Relaxed point defects in BiAsO4 (I41/amd)

Each is one defect in a periodic cell, named by the atoms that it adds and removes. Nearby atoms may have rearranged, and its site needn't be the most stable one. Unless it was free, the lattice is the bulk crystal's, which may come from another functional.

Ge in place of one As atom (As7Bi8GeO32, charge -1), loosely relaxed in r2SCAN:
48
Lattice="0 7.2756 -6.4542 7.2756 0 -6.4542 -7.2756 0 -6.4542" pbc="T T T"
O -1.305 5.473 -16.444
O 1.302 5.499 -16.444
As -0.001 5.476 -15.346
O -3.621 6.751 -14.816
O 3.649 6.752 -14.815
O -0.019 4.175 -14.257
O 0.018 6.766 -14.246
Bi 0.001 1.821 -13.651
As -3.638 5.456 -13.714
As 3.637 5.455 -13.715
O -4.935 5.443 -12.615
O 2.341 5.439 -12.614
O -2.342 5.469 -12.615
O 4.932 5.474 -12.614
Bi 0.001 5.394 -12.106
O -0.019 0.492 -11.673
O 0.023 3.142 -11.677
O -3.591 3.121 -10.989
O 3.613 3.121 -10.989
Ge 0 1.819 -10.487
Bi -3.64 5.453 -10.49
Bi 3.636 5.453 -10.489
O -1.305 5.401 -9.989
O 1.301 5.427 -9.988
O -1.327 1.8 -9.301
O 1.327 1.841 -9.3
Bi -3.582 1.82 -8.871
Bi 3.58 1.824 -8.874
As -0.002 5.429 -8.891
O -3.652 4.162 -8.363
O 3.62 4.162 -8.363
O -0.022 4.145 -7.784
O 0.014 6.736 -7.81
Bi -0.001 1.822 -7.324
O -4.951 1.801 -6.738
O -2.356 1.834 -6.718
O 2.356 1.803 -6.72
O 4.95 1.837 -6.735
Bi -0.002 5.509 -5.653
As -3.662 1.82 -5.636
As 3.66 1.82 -5.635
O -0.01 0.501 -5.111
O 0.016 3.133 -5.12
O -3.69 0.517 -4.537
O 3.657 0.516 -4.537
As 0.001 1.821 -4.034
O -1.318 1.812 -2.956
O 1.318 1.836 -2.953

Ge in place of one As atom (As7Bi8GeO32, charge +1), loosely relaxed in r2SCAN:
48
Lattice="0 7.2756 -6.4542 7.2756 0 -6.4542 -7.2756 0 -6.4542" pbc="T T T"
O 1.272 5.473 -16.477
As -0.024 5.478 -15.383
O -3.664 6.721 -14.831
O 3.642 6.719 -14.822
O -0.006 6.785 -14.289
O -0.011 4.201 -14.236
Bi -0.006 1.956 -13.832
As -3.671 5.428 -13.715
As 3.615 5.419 -13.722
O -4.986 5.405 -12.633
O 2.315 5.443 -12.622
O 4.912 5.427 -12.611
O -2.369 5.461 -12.619
Bi 0.003 5.493 -12.154
O 0.225 3.238 -11.81
O -3.602 3.084 -10.974
O 3.612 3.079 -11.017
O -0.465 0.587 -10.915
Ge 0.334 2.173 -10.48
Bi -3.659 5.428 -10.495
Bi 3.613 5.414 -10.493
O 5.948 5.31 -10.004
O -1.32 5.392 -10.005
O 1.265 5.409 -9.975
O -1.238 1.458 -9.855
O -5.916 1.974 -9.347
O 1.439 2.102 -9.177
As -0.04 5.485 -8.886
Bi -3.675 1.758 -8.84
Bi 3.683 1.821 -8.838
O -3.682 4.109 -8.355
O 3.631 4.128 -8.36
O -0.02 6.815 -7.827
O -0.107 4.197 -7.746
Bi 0.126 1.801 -7.18
O -4.91 1.709 -6.771
O -2.282 1.787 -6.722
O 2.387 1.785 -6.743
O 4.979 1.801 -6.71
As -3.607 1.773 -5.653
Bi -0.06 5.402 -5.703
As 3.676 1.786 -5.612
O 0.138 3.175 -5.21
O 0.121 0.608 -5.109
O -3.696 0.495 -4.53
O 3.549 0.486 -4.523
As 0.097 1.924 -4.043
O -1.214 1.954 -2.971
